Relaxed structures from a DFT study of SiH2Br2 adsorbed on Mo(321)

They can include metastable forms and reference structures, such as a clean host or a free molecule. Learned potentials proposed many of the starting structures, and made any amorphous part.

A slab (Br2H2Mo66Si), relaxed in rev-vdW-DF2 with the first 30 atoms held:
71
Lattice="9.9571 0 0 -1.9914 11.1768 0 0 0 27.5" pbc="T T F"
Mo 0 0 6
Mo 7.966 1.863 6
Mo 5.974 3.726 6
Mo 3.983 5.588 6
Mo 1.991 7.451 6
Mo 0 9.314 6
Mo 2.987 0.532 6.841
Mo 0.996 2.395 6.841
Mo 8.961 4.258 6.841
Mo 6.97 6.121 6.841
Mo 4.978 7.983 6.841
Mo 2.987 9.846 6.841
Mo 5.974 1.065 7.683
Mo 3.983 2.927 7.683
Mo 1.991 4.79 7.683
Mo 0 6.653 7.683
Mo 7.966 8.516 7.683
Mo 5.974 10.379 7.683
Mo 8.961 1.597 8.525
Mo 6.97 3.46 8.525
Mo 4.978 5.322 8.525
Mo 2.987 7.185 8.525
Mo 0.996 9.048 8.525
Mo -0.996 10.911 8.525
Mo 3.983 0.266 9.366
Mo 1.991 2.129 9.366
Mo 0 3.992 9.366
Mo 7.966 5.854 9.366
Mo 5.974 7.717 9.366
Mo 3.983 9.58 9.366
Mo 6.996 0.798 10.21
Mo 5 2.659 10.217
Mo 3.01 4.52 10.21
Mo 1.018 6.388 10.222
Mo -0.982 8.24 10.222
Mo 6.993 10.106 10.226
Mo 5.998 5.05 11.036
Mo 2.011 8.772 11.041
Mo 0.035 1.315 11.076
Mo 7.999 3.173 11.071
Mo 4.028 6.902 11.075
Mo 0.045 10.613 11.069
Mo 3.022 1.836 11.897
Mo 1.034 3.7 11.898
Mo -0.96 5.57 11.876
Mo 6.99 7.446 11.942
Mo 4.997 9.306 11.871
Mo 3.035 11.158 11.9
Mo 5.99 2.375 12.742
Mo 3.997 4.252 12.742
Mo 2.051 6.123 12.714
Mo 7.997 0.508 12.783
Mo 0.004 7.949 12.797
Mo 7.99 9.839 12.777
Mo 0.973 1.08 13.48
Mo 6.948 4.815 13.508
Mo 4.987 6.655 13.515
Mo 2.991 8.579 13.478
Mo 0.977 10.4 13.485
Mo 8.958 2.921 13.565
Mo 3.952 1.575 14.202
Mo 1.962 3.45 14.224
Mo 0.012 5.292 14.218
Mo 3.988 10.937 14.239
Mo 8.053 7.139 14.339
Mo 5.951 9.07 14.304
H 6.523 4.705 15.315
Si 8.152 4.423 15.678
Br 3.973 7.615 15.796
Br 7.5 8.585 16.395
H 7.839 4.101 17.11

A slab (Br2H2Mo66Si), relaxed in rev-vdW-DF2 with the first 30 atoms held:
71
Lattice="9.9571 0 0 -1.9914 11.1768 0 0 0 27.5" pbc="T T F"
Mo 0 0 6
Mo 7.966 1.863 6
Mo 5.974 3.726 6
Mo 3.983 5.588 6
Mo 1.991 7.451 6
Mo 0 9.314 6
Mo 2.987 0.532 6.841
Mo 0.996 2.395 6.841
Mo 8.961 4.258 6.841
Mo 6.97 6.121 6.841
Mo 4.978 7.983 6.841
Mo 2.987 9.846 6.841
Mo 5.974 1.065 7.683
Mo 3.983 2.927 7.683
Mo 1.991 4.79 7.683
Mo 0 6.653 7.683
Mo 7.966 8.516 7.683
Mo 5.974 10.379 7.683
Mo 8.961 1.597 8.525
Mo 6.97 3.46 8.525
Mo 4.978 5.322 8.525
Mo 2.987 7.185 8.525
Mo 0.996 9.048 8.525
Mo -0.996 10.911 8.525
Mo 3.983 0.266 9.366
Mo 1.991 2.129 9.366
Mo 0 3.992 9.366
Mo 7.966 5.854 9.366
Mo 5.974 7.717 9.366
Mo 3.983 9.58 9.366
Mo 6.993 0.791 10.215
Mo 5.002 2.656 10.216
Mo 3.011 4.519 10.215
Mo 1.018 6.378 10.216
Mo -0.977 8.238 10.218
Mo 6.99 10.1 10.219
Mo 0.039 1.3 11.068
Mo 8.005 3.169 11.066
Mo 6.018 5.035 11.07
Mo 4.026 6.895 11.071
Mo 2.031 8.753 11.066
Mo 0.035 10.612 11.068
Mo 3.023 1.847 11.906
Mo 1.035 3.704 11.899
Mo -0.96 5.567 11.909
Mo 7.006 7.433 11.898
Mo 5.008 9.293 11.89
Mo 3.017 11.163 11.9
Mo 7.987 0.517 12.756
Mo 6.002 2.385 12.767
Mo 4.019 4.248 12.769
Mo 2.025 6.101 12.775
Mo 0.018 7.953 12.785
Mo 7.976 9.818 12.778
Mo 0.966 1.083 13.487
Mo 8.937 2.932 13.479
Mo 6.958 4.829 13.492
Mo 4.976 6.687 13.486
Mo 2.954 8.54 13.472
Mo 0.964 10.399 13.472
Mo 3.955 1.58 14.226
Mo 1.974 3.431 14.225
Mo -0.005 5.266 14.232
Mo 5.966 9.008 14.231
Mo 3.922 10.915 14.207
Mo 8.041 7.127 14.298
H -1.262 10.875 15.974
Br -1.196 7.881 16.841
Br 5.814 10.027 16.785
Si 8.091 10.05 17.069
H -1.589 10.449 18.48

A slab (Br2H2Mo66Si), relaxed in rev-vdW-DF2 with the first 30 atoms held:
71
Lattice="9.9571 0 0 -1.9914 11.1768 0 0 0 27.5" pbc="T T F"
Mo 0 0 6
Mo 7.966 1.863 6
Mo 5.974 3.726 6
Mo 3.983 5.588 6
Mo 1.991 7.451 6
Mo 0 9.314 6
Mo 2.987 0.532 6.841
Mo 0.996 2.395 6.841
Mo 8.961 4.258 6.841
Mo 6.97 6.121 6.841
Mo 4.978 7.983 6.841
Mo 2.987 9.846 6.841
Mo 5.974 1.065 7.683
Mo 3.983 2.927 7.683
Mo 1.991 4.79 7.683
Mo 0 6.653 7.683
Mo 7.966 8.516 7.683
Mo 5.974 10.379 7.683
Mo 8.961 1.597 8.525
Mo 6.97 3.46 8.525
Mo 4.978 5.322 8.525
Mo 2.987 7.185 8.525
Mo 0.996 9.048 8.525
Mo -0.996 10.911 8.525
Mo 3.983 0.266 9.366
Mo 1.991 2.129 9.366
Mo 0 3.992 9.366
Mo 7.966 5.854 9.366
Mo 5.974 7.717 9.366
Mo 3.983 9.58 9.366
Mo 6.989 0.794 10.21
Mo 4.995 2.663 10.21
Mo 3.002 4.521 10.227
Mo 1.015 6.381 10.247
Mo -0.964 8.242 10.229
Mo 6.984 10.103 10.183
Mo 8.007 3.175 11.043
Mo 0.045 1.32 11.07
Mo 6.009 5.037 11.076
Mo 4.017 6.883 11.056
Mo 2.039 8.758 11.078
Mo 0.053 10.627 11.061
Mo 3.028 1.84 11.914
Mo 1.02 3.696 11.935
Mo -0.965 5.573 11.916
Mo 7.003 7.426 11.908
Mo 5.013 9.291 11.888
Mo 3.052 11.176 11.879
Mo 7.993 0.553 12.732
Mo 7.938 9.851 12.67
Mo 5.997 2.396 12.765
Mo 4.017 4.252 12.771
Mo 2.003 6.069 12.813
Mo 0.047 7.978 12.877
Mo 0.986 1.003 13.542
Mo 8.948 2.918 13.509
Mo 6.958 4.737 13.455
Mo 4.981 6.654 13.532
Mo 3.041 8.507 13.476
Mo 1.032 10.416 13.541
Mo 3.955 1.603 14.246
Mo 2.001 3.359 14.243
Mo 5.931 9.181 14.247
Mo 3.999 10.917 14.205
Mo -0.093 5.383 14.302
Mo 7.965 7.124 14.261
H 1.309 8.674 14.326
Si -1.014 9.594 14.911
Br 5.917 7.222 16.05
Br 0.033 3.467 16.105
H -0.918 9.601 16.415

A slab (Br2H2Mo66Si), relaxed in rev-vdW-DF2 with the first 30 atoms held:
71
Lattice="9.9571 0 0 -1.9914 11.1768 0 0 0 27.5" pbc="T T F"
Mo 0 0 6
Mo 7.966 1.863 6
Mo 5.974 3.726 6
Mo 3.983 5.588 6
Mo 1.991 7.451 6
Mo 0 9.314 6
Mo 2.987 0.532 6.841
Mo 0.996 2.395 6.841
Mo 8.961 4.258 6.841
Mo 6.97 6.121 6.841
Mo 4.978 7.983 6.841
Mo 2.987 9.846 6.841
Mo 5.974 1.065 7.683
Mo 3.983 2.927 7.683
Mo 1.991 4.79 7.683
Mo 0 6.653 7.683
Mo 7.966 8.516 7.683
Mo 5.974 10.379 7.683
Mo 8.961 1.597 8.525
Mo 6.97 3.46 8.525
Mo 4.978 5.322 8.525
Mo 2.987 7.185 8.525
Mo 0.996 9.048 8.525
Mo -0.996 10.911 8.525
Mo 3.983 0.266 9.366
Mo 1.991 2.129 9.366
Mo 0 3.992 9.366
Mo 7.966 5.854 9.366
Mo 5.974 7.717 9.366
Mo 3.983 9.58 9.366
Mo 6.993 0.793 10.217
Mo 5.003 2.655 10.216
Mo 3.012 4.517 10.22
Mo 1.014 6.376 10.218
Mo -0.976 8.239 10.213
Mo 6.991 10.109 10.212
Mo 0.04 1.308 11.064
Mo 8.008 3.174 11.073
Mo 6.013 5.032 11.065
Mo 4.022 6.891 11.069
Mo 2.03 8.751 11.073
Mo 0.038 10.618 11.067
Mo 3.025 1.838 11.901
Mo 1.034 3.708 11.912
Mo -0.965 5.578 11.925
Mo 6.989 7.441 11.874
Mo 5.019 9.297 11.904
Mo 3.025 11.15 11.902
Mo 7.99 0.519 12.775
Mo 5.998 2.38 12.76
Mo 4.005 4.24 12.767
Mo 2.013 6.096 12.789
Mo 0.023 7.972 12.775
Mo 7.99 9.828 12.763
Mo 0.967 1.078 13.484
Mo 8.961 2.937 13.476
Mo 6.949 4.832 13.503
Mo 4.954 6.687 13.472
Mo 2.954 8.538 13.485
Mo 0.964 10.392 13.486
Mo 3.967 1.565 14.214
Mo 1.99 3.426 14.235
Mo 5.965 9.028 14.226
Mo 3.96 10.882 14.22
Mo 0.026 5.265 14.254
Mo 7.97 7.245 14.251
Br 6.64 3.73 16.106
Br -0.843 6.449 16.639
Si 7.279 5.325 17.583
H 6.256 6.39 17.726
H 7.74 4.731 18.869
